Relaxed point defects in CdCaO4 (P21/c)

Each is one defect in a periodic cell, named by the atoms that it adds and removes. Nearby atoms may have rearranged, and its site needn't be the most stable one. Unless it was free, the lattice is the bulk crystal's, which may come from another functional.

Cd in place of one O atom (Ca16Cd17O63, charge -2), loosely relaxed in r2SCAN:
96
Lattice="-0.0231 0 10.7722 10.6893 0 5.4004 -0.0116 10.7062 5.3861" pbc="T T T"
Cd 0.3 2.426 2.385
Ca 2.656 0.257 3.138
O 5.023 0.448 3.119
O 3.161 3.129 3.193
O 1.165 1.709 4.381
O 7.543 0.059 4.813
O 0.483 8.487 4.895
O 2.26 5.968 5.037
O 5.836 3.143 5.097
Ca 8.027 2.369 5.343
Ca 2.751 8.196 5.532
Cd 0.133 10.683 5.457
Ca 2.696 2.734 5.706
O 3.235 5.062 5.709
O 5.019 2.17 5.878
Cd 0.043 5.79 5.903
O 0.899 3.941 6.548
O 5.789 4.93 7.716
O 2.196 7.65 7.733
O 0.536 10.228 7.659
O 7.72 2.317 7.785
O 7.55 7.456 7.76
Ca 2.339 5.323 7.926
O 2.318 1.988 7.98
Cd 5.44 2.649 8.045
Cd 5.324 8.01 8.097
O 10.111 0.331 8.229
O 3.185 3.172 8.215
Ca 8.122 5.193 8.162
O 3.137 8.592 8.408
O 4.788 5.749 8.483
O 4.923 0.42 8.578
O 10.383 5.652 8.7
O 8.392 3.027 8.93
O 0.556 3.135 10.241
O 2.372 0.325 10.349
O 5.415 3.196 10.254
Cd 10.297 3.167 10.346
O 2.236 5.74 10.285
O 5.678 8.415 10.342
O 7.626 5.833 10.397
O 0.341 8.578 10.405
Ca 2.905 2.668 10.521
O 7.358 0.437 10.564
Cd -0.021 5.344 10.557
Ca 2.635 8.095 10.648
Ca 7.976 8.378 10.596
Cd 5.312 5.444 10.737
Cd 10.674 0.116 10.779
Cd 5.202 10.626 10.762
O 2.985 10.396 10.946
Ca 7.497 2.669 11.192
O 8.502 4.87 11.156
O 3.091 4.972 11.243
O 4.832 7.58 11.233
O 10.164 7.863 11.199
O 5.125 2.199 11.334
O 8.477 10.609 11.362
O 9.469 1.737 11.748
O 2.519 2.394 12.819
O 7.555 7.68 12.823
O 0.344 4.775 13.038
O 5.869 4.9 12.958
O 2.25 7.682 12.964
O 5.69 10.224 13.047
Ca 8.24 0.109 13.097
O 0.368 10.184 13.056
Ca 2.72 10.462 13.265
Cd 10.662 2.574 13.454
Ca 2.613 5.385 13.543
Ca 8.167 5.504 13.465
Cd 0.016 7.916 13.48
Cd 5.375 7.953 13.45
O 7.465 2.274 13.557
Cd 5.285 2.752 13.65
Cd 10.612 8.089 13.582
O 10.458 5.889 13.738
Ca 7.894 10.667 13.73
O 4.996 5.724 13.862
O 8.318 8.333 13.934
O 8.481 3.26 14.024
O 3.163 8.278 13.985
O 10.346 0.314 14.077
O 7.59 5.66 15.732
O 5.766 8.442 15.696
Cd 5.399 5.359 16.199
O 8.358 10.09 16.183
Ca 8 7.869 16.271
Cd 5.193 10.603 16.267
O 10.344 2.249 16.435
O 8.503 4.873 16.619
O 4.978 7.57 16.62
O 10.307 7.562 16.632
O 3.081 10.396 16.895
O 5.867 10.253 18.472
O 8.489 8.472 19.062

Cd in place of one O atom (Ca16Cd17O63, charge +1, atomic moments summing to 0.7 μB), relaxed in r2SCAN:
96
Lattice="-0.0231 0 10.7722 10.6893 0 5.4004 -0.0116 10.7062 5.3861" pbc="T T T"
O 4.919 0.391 3.165
O 3.095 2.996 3.251
O 7.623 0.32 4.969
O 0.395 3.136 5.025
O 5.758 3.091 4.964
O 2.162 5.995 5.035
O 0.396 8.557 4.992
O 2.246 0.4 5.231
Ca 2.714 2.721 5.491
O 3.115 5.024 5.642
O 4.984 2.124 5.795
O 7.611 2.262 7.639
O 5.806 4.847 7.588
O 0.39 4.934 7.643
O 2.224 7.954 7.589
O 2.183 2.254 7.831
Ca 2.636 5.647 7.825
O 0.597 10.414 7.776
O 3.198 3.344 7.855
Cd 5.411 2.639 7.983
Ca 8.023 5.349 8.091
Cd 5.435 7.898 8.082
Ca 8.014 0.023 8.178
Cd 10.541 2.785 8.204
O 4.866 0.453 8.534
O 4.937 5.684 8.465
O 10.295 0.473 8.594
O 8.37 3.091 8.612
O 10.26 5.842 8.558
Ca 2.838 10.028 8.624
O 3.193 7.811 8.711
Ca 2.821 3.05 10.067
O 2.157 5.384 10.14
O 2.302 0.496 10.3
O 0.42 3.087 10.34
O 5.516 3.14 10.262
O 5.765 8.435 10.313
O 0.462 8.518 10.311
O 7.482 0.471 10.423
O 7.554 5.828 10.353
Cd 5.259 0.022 10.804
Cd 0.024 0.068 10.785
Cd 10.651 0.051 10.831
Cd 5.345 5.402 10.759
Cd 10.664 5.403 10.801
Ca 8.051 8.106 10.775
Cd 5.385 10.632 10.794
Ca 7.851 2.743 10.864
Ca 2.548 7.588 10.973
O 3.125 9.964 11.011
O 4.752 2.25 11.206
O 10.166 2.286 11.247
O 8.447 4.978 11.198
O 4.903 7.602 11.198
O 3.077 5.125 11.287
O 10.299 7.655 11.284
O 8.525 10.339 11.315
Cd 2.117 1.724 12.563
O 5.736 4.908 12.986
O 0.379 4.959 13.047
O 7.57 7.672 13.032
O 7.432 2.266 13.101
O 0.345 10.291 13.05
O 5.734 10.3 13.063
O 2.188 7.549 13.248
Ca 2.644 10.679 13.239
Ca 7.922 0.004 13.439
Cd 5.197 2.692 13.512
Cd 10.599 2.712 13.476
Ca 7.992 5.403 13.471
Cd 5.358 8.045 13.462
Cd -0.025 8.058 13.508
Cd 10.65 8.113 13.493
Ca 2.691 5.221 13.669
O 3.161 8.513 13.831
O 10.21 0.468 13.934
O 8.378 3.127 13.871
O 4.968 5.826 13.884
O 10.289 5.851 13.926
O 8.457 8.467 13.929
O 7.558 5.769 15.748
O 5.716 8.495 15.748
Ca 7.973 2.618 16.119
Cd 5.343 5.344 16.132
Ca 2.684 8.246 16.062
Cd 10.627 5.291 16.171
Ca 8.036 8.021 16.179
O 10.235 2.262 16.624
O 8.435 4.902 16.589
O 4.896 7.585 16.614
O 10.398 7.578 16.608
O 8.412 10.301 16.568
O 3.037 10.497 16.807
O 7.606 7.603 18.419
O 5.619 10.154 18.422
O 8.454 8.474 19.276

Cd in place of one O atom (Ca16Cd17O63, charge -3, atomic moments summing to 0.9 μB), loosely relaxed in r2SCAN:
96
Lattice="-0.0231 0 10.7722 10.6893 0 5.4004 -0.0116 10.7062 5.3861" pbc="T T T"
Cd 0.138 2.459 2.457
O 5.03 0.454 3.099
Ca 2.651 0.29 3.156
O 1.212 1.674 4.456
O 7.557 0.047 4.781
O 0.495 8.472 4.912
O 5.751 3.166 5.016
O 2.197 5.956 5.053
Ca 7.969 2.394 5.243
Cd 5.407 5.369 5.446
Cd 0.138 10.684 5.464
Ca 2.732 8.174 5.613
Ca 2.697 2.767 5.717
O 4.946 2.177 5.784
O 3.21 5.113 5.757
Cd 0.007 5.798 5.998
O 0.932 3.967 6.683
O 7.47 2.316 7.454
O 0.583 10.197 7.647
O 5.76 4.939 7.728
O 7.565 7.349 7.792
O 2.17 7.621 7.82
O 2.326 1.94 7.944
Cd 5.399 2.629 7.998
Ca 2.373 5.301 7.986
Cd 0.002 2.52 8.13
Ca 8.16 4.951 8.149
Cd 5.367 7.994 8.087
Ca 7.906 0.153 8.245
O 10.151 0.261 8.258
O 3.173 3.122 8.254
O 3.164 8.609 8.348
O 4.768 5.765 8.498
O 4.898 0.388 8.565
O 10.376 5.703 8.639
O 8.829 2.951 9.053
O 5.481 3.195 10.234
O 2.369 0.315 10.316
O 0.55 3.12 10.269
O 2.25 5.735 10.317
O 7.624 5.806 10.346
O 5.678 8.418 10.332
O 0.368 8.593 10.417
O 7.378 0.445 10.523
Cd 10.402 3.199 10.485
Ca 2.889 2.642 10.573
Cd -0.012 5.347 10.582
Ca 2.66 8.111 10.596
Ca 7.97 8.331 10.556
Cd 5.326 5.434 10.741
Cd 10.669 0.105 10.766
Cd 5.219 10.635 10.758
O 3.029 10.353 10.939
Ca 7.589 2.667 11.111
O 4.845 7.578 11.233
O 10.159 7.868 11.21
O 5.135 2.205 11.304
O 8.465 4.95 11.252
O 3.114 4.953 11.256
O 8.498 10.522 11.309
O 9.516 1.703 11.813
O 2.406 2.41 12.835
O 7.57 7.704 12.827
O 0.343 4.835 12.976
O 5.85 4.933 12.978
O 2.271 7.751 12.954
O 5.7 10.216 13.045
Ca 8.242 0.113 13.1
O 0.366 10.167 13.064
Ca 2.723 10.406 13.239
O 7.459 2.285 13.516
Ca 2.579 5.431 13.537
Ca 8.132 5.537 13.518
Cd 0.011 7.919 13.488
Cd 5.395 7.971 13.459
Cd 5.262 2.77 13.58
Cd 10.551 8.125 13.618
O 10.414 5.938 13.781
O 3.106 3.149 13.933
O 8.479 3.286 13.94
O 4.969 5.753 13.876
O 8.271 8.437 13.938
O 3.175 8.249 14.039
O 10.331 0.269 14.095
O 5.799 8.429 15.715
O 7.566 5.707 15.754
O 8.36 10.101 16.213
Cd 5.219 10.6 16.238
Ca 8.023 7.89 16.329
O 10.311 2.239 16.442
O 8.498 4.871 16.567
O 4.965 7.58 16.618
O 10.328 7.576 16.636
O 3.101 10.413 16.865
O 5.866 10.249 18.45
O 8.462 8.455 19

O in place of one Ca atom (Ca15Cd16O65, charge -2), loosely relaxed in r2SCAN:
96
Lattice="-0.0231 0 10.7722 10.6893 0 5.4004 -0.0116 10.7062 5.3861" pbc="T T T"
Cd 0.022 0.034 0.073
Cd 0.058 2.658 2.737
O 5.386 0.075 3.027
O 3.155 3.242 3.322
O 7.453 0.35 4.864
O 5.754 3.077 4.895
O 2.185 5.723 4.922
O 0.374 3.124 5.011
O 0.331 8.498 4.98
Ca 7.994 2.57 5.405
Ca 2.643 2.707 5.46
Cd -0.007 5.372 5.47
O 2.22 0.474 5.653
O 4.941 2.19 5.782
O 3.079 5.009 5.883
O 5.837 4.826 7.526
O 2.057 7.606 7.512
O 7.613 2.158 7.676
O 0.399 4.893 7.698
O 7.572 7.48 7.745
O 2.268 2.353 7.751
Cd 5.37 2.645 8.045
Cd 5.282 7.883 8.036
Ca 2.635 0.002 8.116
Ca 8.068 5.251 8.089
Cd 0.02 2.671 8.152
Ca 2.663 5.466 8.156
O 5.009 5.662 8.439
O 4.965 0.453 8.463
O 8.489 3.017 8.524
O 3.191 3.213 8.55
O 3.088 7.821 8.548
O 10.284 0.536 8.709
O 10.209 5.891 8.675
O 5.848 3.218 10.213
O 2.074 0.618 10.308
O 5.705 8.461 10.262
O 7.483 0.375 10.358
O 0.391 3.145 10.395
O 2.079 5.7 10.42
O 7.631 5.798 10.353
O 0.364 8.425 10.38
Cd 5.414 5.383 10.728
Ca 7.994 8.103 10.696
Cd 5.18 0.068 10.818
Ca 8.031 2.622 10.775
Ca 2.706 2.752 10.789
Ca 2.647 7.964 10.77
Cd 0.043 10.659 10.828
Cd 5.288 10.656 10.842
O 5.041 2.349 11.122
O 8.452 4.912 11.233
O 3.201 5.039 11.152
O 4.933 7.57 11.18
O 8.397 10.395 11.185
O 10.29 2.205 11.308
O 10.214 7.61 11.277
O 3.2 10.12 11.3
O 7.494 2.342 13.045
O 2.196 2.912 13.001
O 5.716 4.959 12.995
O 2.067 7.528 12.961
O 7.476 7.648 12.95
O 10.461 10.209 13.048
O 5.827 10.252 13.047
O 0.174 4.965 13.091
O 0.304 10.265 13.13
O 4.262 0.729 13.195
Ca 8.006 0.076 13.403
Cd 5.229 2.761 13.413
Ca 2.521 5.289 13.39
Cd 5.246 8.053 13.442
Ca 7.971 5.405 13.493
Cd 10.636 8.024 13.547
Ca 8.114 10.584 13.531
O 2.985 8.348 13.801
O 8.438 3.103 13.925
O 4.844 5.819 13.853
O 10.194 0.476 13.998
O 10.247 5.778 13.956
O 8.359 8.241 13.999
O 5.617 8.496 15.663
O 7.473 5.775 15.753
O 3.037 10.225 15.847
Cd 5.25 5.308 16.085
Ca 2.61 8.012 16.103
Cd 10.555 5.347 16.22
Ca 7.839 8.059 16.276
O 4.869 7.539 16.536
O 8.469 10.308 16.55
O 8.349 4.872 16.554
O 10.141 7.589 16.619
O 10.241 2.269 16.665
O 5.964 9.896 18.171
Cd 10.61 8.046 18.876
O 8.391 8.501 19.201

O in place of one Ca atom (Ca15Cd16O65, charge -4), loosely relaxed in r2SCAN:
96
Lattice="-0.0231 0 10.7722 10.6893 0 5.4004 -0.0116 10.7062 5.3861" pbc="T T T"
O 0.964 0.146 2.207
Cd 0.183 2.319 2.721
O 5.52 0.509 3.162
O 3.32 3.106 3.324
O 7.553 0.318 4.933
O 2.287 5.74 4.924
O 0.401 8.466 4.907
O 5.833 3.06 4.96
O 0.465 3.255 5.032
Cd 0.016 0.006 5.335
Cd 0.044 5.403 5.407
Ca 2.632 2.665 5.467
O 2.241 0.427 5.655
Ca 8.052 2.558 5.661
O 4.932 2.229 5.822
O 3.137 4.962 5.874
O 2.147 7.571 7.485
O 5.845 4.856 7.552
O 0.398 4.927 7.691
O 7.543 7.637 7.668
O 2.351 2.373 7.771
O 7.445 2.073 7.851
Cd 5.326 2.667 8.108
O 8.378 3.205 8.069
Ca 8.047 5.419 8.137
Ca 2.708 5.459 8.138
Cd 0.021 7.941 8.126
Cd 5.311 8.035 8.088
Cd 0.077 2.649 8.242
O 4.944 0.402 8.413
O 5.045 5.733 8.458
O 3.23 3.24 8.606
O 10.269 5.884 8.575
O 3.122 7.806 8.571
O 9.623 1.161 9.356
O 2.176 0.628 10.112
O 5.778 8.447 10.327
Ca 8.323 2.549 10.449
O 5.901 3.122 10.356
O 0.461 3.215 10.375
O 2.084 5.671 10.38
O 7.61 5.951 10.367
O 0.391 8.434 10.394
O 7.401 0.352 10.585
Cd 5.211 0.033 10.742
Cd 5.441 5.345 10.725
Cd 0.116 0.016 10.835
Ca 2.688 2.74 10.805
Ca 2.64 7.907 10.801
Ca 8.073 8.265 10.831
Cd 5.342 10.704 10.779
O 8.481 4.912 11
O 4.96 2.306 11.188
O 3.201 5.048 11.156
O 4.927 7.551 11.162
O 10.274 7.573 11.182
O 3.247 10.069 11.191
O 8.538 10.54 11.324
O 10.504 2.408 11.477
O 7.691 2.592 12.887
O 2.293 2.892 13.031
O 5.703 4.927 12.998
O 7.498 7.43 12.975
O 2.098 7.473 13.017
O 10.404 9.997 13.027
O 5.871 10.226 13.035
O 0.315 10.273 13.037
O 0.238 4.882 13.069
Ca 8.044 5.112 13.319
Ca 7.861 0.197 13.376
Cd 5.403 2.684 13.427
Ca 2.563 5.202 13.426
Cd 5.308 8.007 13.408
Ca 2.633 10.683 13.368
Ca 8.213 10.616 13.693
O 3.033 8.356 13.78
O 10.17 0.417 13.946
O 4.84 5.792 13.854
O 8.362 8.256 13.877
O 10.226 5.78 13.969
O 8.501 2.938 14.105
O 7.489 5.698 15.547
O 5.628 8.456 15.66
O 3.059 10.258 15.968
Cd 5.306 5.28 16.082
Ca 7.871 7.925 16.148
Ca 2.671 8.042 16.086
Cd 10.549 5.34 16.246
O 10.328 2.287 16.597
O 8.312 4.983 16.568
O 4.925 7.517 16.594
O 10.169 7.58 16.617
O 8.362 10.129 16.62
O 5.672 10.161 18.292
Cd 10.586 8.091 18.843
O 8.358 8.545 19.278

O in place of one Ca atom (Ca15Cd16O65, charge -3, atomic moments summing to 0.9 μB), loosely relaxed in r2SCAN:
96
Lattice="-0.0231 0 10.7722 10.6893 0 5.4004 -0.0116 10.7062 5.3861" pbc="T T T"
Cd 0.093 2.555 2.728
O 5.585 0.514 3.186
O 3.263 3.082 3.295
O 5.804 3.058 4.942
O 2.26 5.773 4.917
O 0.375 8.504 4.942
O 7.637 0.284 4.984
O 0.433 3.285 5.02
Cd 0.038 5.456 5.419
Ca 2.606 2.656 5.464
O 2.25 0.414 5.625
Ca 8.016 2.593 5.633
O 4.924 2.214 5.816
O 3.108 4.967 5.846
O 1.017 10.6 7.363
O 5.796 4.843 7.519
O 2.117 7.558 7.5
O 0.424 4.926 7.689
O 7.522 7.677 7.672
O 7.49 2.1 7.826
O 2.342 2.376 7.77
Cd 5.351 2.65 8.105
O 8.374 3.25 8.134
Ca 2.746 5.461 8.123
Cd 5.281 8.057 8.084
Cd 0.074 2.695 8.219
Ca 7.942 5.456 8.161
Cd -0.01 7.821 8.19
O 4.953 0.402 8.421
O 5.077 5.746 8.467
O 3.248 3.233 8.585
O 10.194 5.868 8.579
O 3.096 7.803 8.582
O 9.727 1.125 9.251
O 2.171 0.641 10.086
O 5.774 8.446 10.315
O 5.935 3.114 10.351
O 0.425 3.178 10.401
O 2.062 5.633 10.351
O 7.621 5.944 10.423
O 0.382 8.396 10.404
Ca 8.387 2.537 10.456
O 7.428 0.388 10.575
Cd 0.053 0.072 10.654
Cd 5.222 0.05 10.739
Cd 5.443 5.328 10.724
Cd 0.015 10.681 10.729
Ca 2.693 2.773 10.777
Ca 2.652 7.863 10.828
Ca 8.049 8.257 10.83
Cd 5.36 10.694 10.786
O 8.51 4.902 11.022
O 4.963 2.317 11.168
O 3.194 5.084 11.161
O 4.949 7.542 11.166
O 3.247 10.051 11.185
O 10.269 7.642 11.264
O 10.569 2.353 11.45
O 8.601 10.473 11.38
O 7.684 2.587 12.878
O 2.239 2.884 12.995
O 5.673 4.913 12.993
O 7.543 7.465 13.017
O 5.879 10.234 13.034
O 0.326 10.253 13.026
O 0.26 4.916 13.103
O 2.089 7.475 13.051
Ca 7.995 5.091 13.316
O 10.601 9.999 13.251
Ca 2.653 10.69 13.339
Ca 7.859 0.189 13.364
Cd 5.372 2.672 13.415
Ca 2.585 5.201 13.435
Cd 5.313 8.018 13.408
Ca 8.177 10.625 13.696
O 3.033 8.368 13.792
O 10.159 0.45 13.854
O 4.843 5.803 13.853
O 8.418 8.285 13.912
O 10.188 5.69 13.983
O 8.5 2.919 14.094
O 7.487 5.685 15.555
O 5.627 8.481 15.658
O 3.049 10.29 15.998
Cd 5.286 5.288 16.069
Ca 2.664 8.068 16.098
Ca 7.856 7.919 16.157
Cd 10.536 5.323 16.274
O 10.295 2.26 16.639
O 8.298 4.99 16.602
O 4.924 7.538 16.589
O 10.156 7.556 16.634
O 8.385 10.142 16.584
O 5.686 10.181 18.295
Cd 10.581 8.065 18.856
O 8.363 8.558 19.282

O in place of one Cd atom (Ca16Cd15O65, charge -2), loosely relaxed in r2SCAN:
96
Lattice="-0.0231 0 10.7722 10.6893 0 5.4004 -0.0116 10.7062 5.3861" pbc="T T T"
O 2.264 2.325 2.324
Cd 0.058 2.68 2.862
O 4.845 0.373 3.066
O 3.178 3.088 3.225
O 2.234 0.279 4.807
O 0.347 8.294 4.915
O 0.486 3.118 5.049
O 5.745 3.172 4.954
O 2.206 5.668 4.971
O 7.317 0.54 5.146
Ca 2.575 7.945 5.342
Ca 2.706 2.517 5.471
O 3.12 4.857 5.833
O 4.983 2.264 5.859
Ca 8.232 0.047 7.592
O 5.714 4.88 7.647
O 2.193 7.635 7.631
O 7.617 2.377 7.667
O 0.401 4.891 7.666
O 0.263 10.265 7.746
O 2.245 2.309 7.752
Ca 2.538 10.673 7.78
Ca 8.005 5.288 8.013
Cd 5.334 8.087 8.021
Cd 5.366 2.612 8.119
Ca 2.667 5.364 8.1
Cd -0.007 2.627 8.156
Ca 2.429 0.035 8.396
O 4.858 0.413 8.525
O 10.265 5.734 8.541
O 4.945 5.821 8.519
O 3.109 8.455 8.482
O 10.237 0.516 8.64
O 3.177 3.128 8.58
O 8.517 3.077 8.635
O 7.616 0.218 10.169
O 0.553 3.285 10.289
O 7.543 5.633 10.304
O 0.318 8.443 10.287
O 5.665 8.447 10.306
O 5.779 3.11 10.366
O 2.253 5.905 10.369
O 2.395 0.452 10.712
Ca 7.97 7.894 10.687
Cd -0.019 10.696 10.735
Ca 2.753 2.698 10.827
Cd 10.643 5.288 10.814
Cd 5.324 5.352 10.768
Cd 0.016 5.455 10.753
Ca 2.628 8.229 10.776
O 8.214 10.102 10.758
Cd 5.199 10.669 10.762
Ca 8 2.462 10.87
O 8.393 4.819 11.226
O 3.105 4.988 11.184
O 10.2 7.452 11.221
O 4.862 7.57 11.217
O 5.018 2.19 11.27
O 10.319 2.227 11.281
O 3.039 10.508 11.364
O 0.397 10.102 12.826
O 0.387 4.877 13.012
O 5.704 4.878 13.029
O 2.191 7.557 12.999
O 7.484 7.629 12.961
O 5.772 10.314 13.042
O 7.587 2.177 13.181
Cd 10.638 8.049 13.391
Cd 5.361 2.598 13.525
Ca 2.668 5.319 13.472
Ca 7.965 5.41 13.493
Cd 5.291 8.105 13.456
O 8.402 8.477 13.78
O 10.597 0.362 13.869
O 8.473 3.172 13.86
O 4.932 5.819 13.906
O 10.252 5.808 13.898
O 3.039 8.449 13.851
O 5.731 8.405 15.712
O 7.537 5.912 15.75
Ca 7.98 2.733 16.11
Ca 8.029 8.26 16.105
Cd 5.317 5.388 16.172
Cd 5.444 10.668 16.165
O 9.851 1.442 16.334
O 8.457 4.997 16.497
O 3.331 10.074 16.474
O 4.841 7.578 16.576
O 10.208 7.597 16.626
O 10.32 2.7 16.733
O 8.439 10.515 16.745
O 7.485 7.53 18.289
O 5.88 10.311 18.491
Cd 10.642 7.971 18.894
O 8.377 8.32 19.188
Ca 8.233 10.681 19.221

O in place of one Cd atom (Ca16Cd15O65, charge -4), relaxed in r2SCAN:
96
Lattice="-0.0231 0 10.7722 10.6893 0 5.4004 -0.0116 10.7062 5.3861" pbc="T T T"
O 2.221 2.303 2.374
O 4.855 0.357 3.094
O 3.138 3.157 3.184
O 2.267 0.278 4.84
O 5.741 3.149 4.917
O 2.208 5.633 4.867
O 0.438 8.345 4.882
O 0.388 3.134 4.986
O 7.386 0.488 5.224
Ca 2.628 2.6 5.406
Cd 5.239 5.342 5.401
Ca 2.597 7.868 5.461
O 4.934 2.261 5.81
O 3.032 4.923 5.903
O 0.196 5.024 7.465
O 2.315 2.236 7.631
O 7.627 2.365 7.637
O 5.701 4.878 7.641
O 7.528 7.466 7.576
Ca 8.162 0.016 7.682
O 2.194 7.508 7.759
O 0.284 10.287 7.762
Ca 2.566 10.679 7.795
Ca 8.021 5.166 7.873
Cd 5.32 7.992 8.041
Cd 5.438 2.591 8.116
Cd 10.654 2.642 8.189
Cd 0.027 2.638 8.346
Ca 2.531 0.05 8.412
Ca 2.449 5.109 8.352
O 4.952 0.368 8.538
O 4.828 5.746 8.494
O 3.106 8.466 8.462
O 3.312 2.824 8.567
O 10.156 5.833 8.558
O 10.201 0.463 8.686
O 8.409 3.022 8.728
O 1.15 3.878 9.64
O 7.486 5.631 10.138
O 7.648 0.329 10.288
O 0.308 8.414 10.328
O 5.69 8.455 10.297
O 5.829 3.029 10.426
Cd 0.007 5.246 10.744
Cd 5.348 5.296 10.741
Cd 10.62 5.365 10.719
O 2.41 5.985 10.707
Ca 7.961 7.829 10.689
Cd 5.475 0.003 10.821
O 2.35 0.343 10.756
Ca 2.457 2.642 10.794
Ca 2.646 8.225 10.759
O 8.295 10.058 10.842
Cd 0.004 10.703 10.791
Cd 5.22 10.684 10.771
Ca 8.1 2.574 11.026
O 4.862 2.211 11.231
O 3.229 4.836 11.174
O 8.322 4.98 11.194
O 4.915 7.568 11.224
O 10.219 7.576 11.182
O 10.41 2.223 11.37
O 3.078 10.445 11.366
O 0.495 10.107 12.85
O 5.756 4.91 13.048
O 7.508 7.645 12.98
O 2.268 7.667 13.033
O 5.801 10.233 13.034
O 0.314 4.952 13.096
O 7.459 2.053 13.224
Ca 2.612 5.382 13.315
Cd 10.645 8.083 13.394
Cd 5.273 2.636 13.463
Cd 0 8.005 13.475
Cd 5.298 8.051 13.505
Ca 8.01 5.421 13.556
O 8.387 3.139 13.666
O 10.533 0.351 13.806
O 10.22 5.934 13.842
O 8.387 8.483 13.85
O 4.87 5.788 13.879
O 3.088 8.467 13.994
O 7.375 6.001 15.731
O 5.78 8.427 15.749
O 10.128 1.81 16.002
Ca 8.035 2.687 16.021
Ca 8.076 8.203 16.174
O 8.337 5.003 16.299
O 3.359 10.025 16.51
O 10.26 7.472 16.633
O 4.88 7.581 16.582
O 8.462 10.448 16.791
O 10.074 3.002 16.904
O 5.868 10.261 18.526
O 8.39 8.32 19.191
Ca 8.218 10.639 19.252

O in place of one Cd atom (Ca16Cd15O65, charge -1, atomic moments summing to 0.9 μB), loosely relaxed in r2SCAN:
96
Lattice="-0.0231 0 10.7722 10.6893 0 5.4004 -0.0116 10.7062 5.3861" pbc="T T T"
O 2.25 2.324 2.314
Cd 0.066 2.688 2.857
O 4.845 0.373 3.067
O 3.166 3.084 3.215
O 2.216 0.284 4.809
O 0.311 8.346 4.899
O 5.737 3.176 4.955
O 2.18 5.67 4.956
O 0.469 3.095 5.059
O 7.322 0.536 5.169
Ca 2.577 7.942 5.339
Cd -0.005 -0.001 5.36
Ca 2.714 2.528 5.47
O 3.103 4.877 5.825
O 4.989 2.262 5.865
Ca 8.206 0.046 7.602
O 5.708 4.881 7.645
O 2.172 7.635 7.626
O 2.217 2.297 7.744
O 7.629 2.386 7.672
O 0.392 4.903 7.667
O 0.241 10.264 7.717
Ca 2.551 10.672 7.773
Ca 7.994 5.28 8.016
Cd 5.332 8.078 8.015
Cd 5.365 2.619 8.118
Ca 2.681 5.362 8.099
Cd -0.006 2.635 8.166
Ca 2.473 0.037 8.401
O 4.871 0.42 8.528
O 4.95 5.823 8.524
O 3.094 8.452 8.473
O 10.268 0.493 8.623
O 3.156 3.112 8.568
O 8.54 3.069 8.641
O 10.272 5.752 8.552
O 7.631 0.209 10.18
O 0.563 3.27 10.303
O 7.554 5.627 10.307
O 0.322 8.474 10.296
O 5.658 8.454 10.298
O 5.771 3.11 10.363
O 2.237 5.91 10.36
O 2.379 0.459 10.712
Ca 7.955 7.892 10.69
Ca 2.782 2.702 10.825
Cd 5.328 5.348 10.766
Cd 10.642 5.273 10.818
Cd 0.019 5.447 10.752
Ca 2.653 8.221 10.774
O 8.223 10.099 10.765
Cd 5.194 10.674 10.766
Ca 7.989 2.465 10.873
O 8.412 4.827 11.233
O 3.097 5 11.174
O 10.239 7.479 11.196
O 4.88 7.566 11.219
O 5.04 2.178 11.278
O 10.323 2.203 11.295
O 3.026 10.507 11.359
O 0.389 10.104 12.857
O 0.38 4.897 13.025
O 5.694 4.876 13.023
O 2.173 7.561 12.991
O 7.505 7.633 12.968
O 5.767 10.309 13.041
O 7.593 2.184 13.189
Cd 10.639 8.039 13.413
Cd 5.359 2.602 13.531
Ca 2.69 5.326 13.466
Ca 7.946 5.403 13.498
Cd 5.297 8.101 13.457
O 3.031 8.44 13.846
O 8.426 8.481 13.781
O 10.586 0.343 13.865
O 8.49 3.167 13.872
O 4.945 5.825 13.91
O 10.25 5.819 13.892
O 5.716 8.402 15.709
O 7.547 5.904 15.76
Ca 7.965 2.731 16.113
Ca 8.008 8.255 16.105
Cd 5.314 5.387 16.175
Cd 5.447 10.661 16.163
O 9.858 1.433 16.334
O 8.476 4.994 16.501
O 3.318 10.075 16.452
O 4.832 7.573 16.574
O 10.224 7.613 16.603
O 10.318 2.69 16.728
O 8.46 10.505 16.749
O 7.499 7.533 18.3
O 5.873 10.304 18.493
Cd 10.636 7.959 18.865
O 8.394 8.32 19.197
Ca 8.194 10.677 19.223
